Relaxed crystal structures

CeTi2Si2 (I4/mmm), relaxed in PBE:
{"group": "I4/mmm", "cell": {"a": 4.04, "c": 11.539}, "sites": [["Ce", "2a", 0, 0, 0], ["Ti", "4d", 0, 0.5, 0.25], ["Si", "4e", 0, 0, 0.395]]}
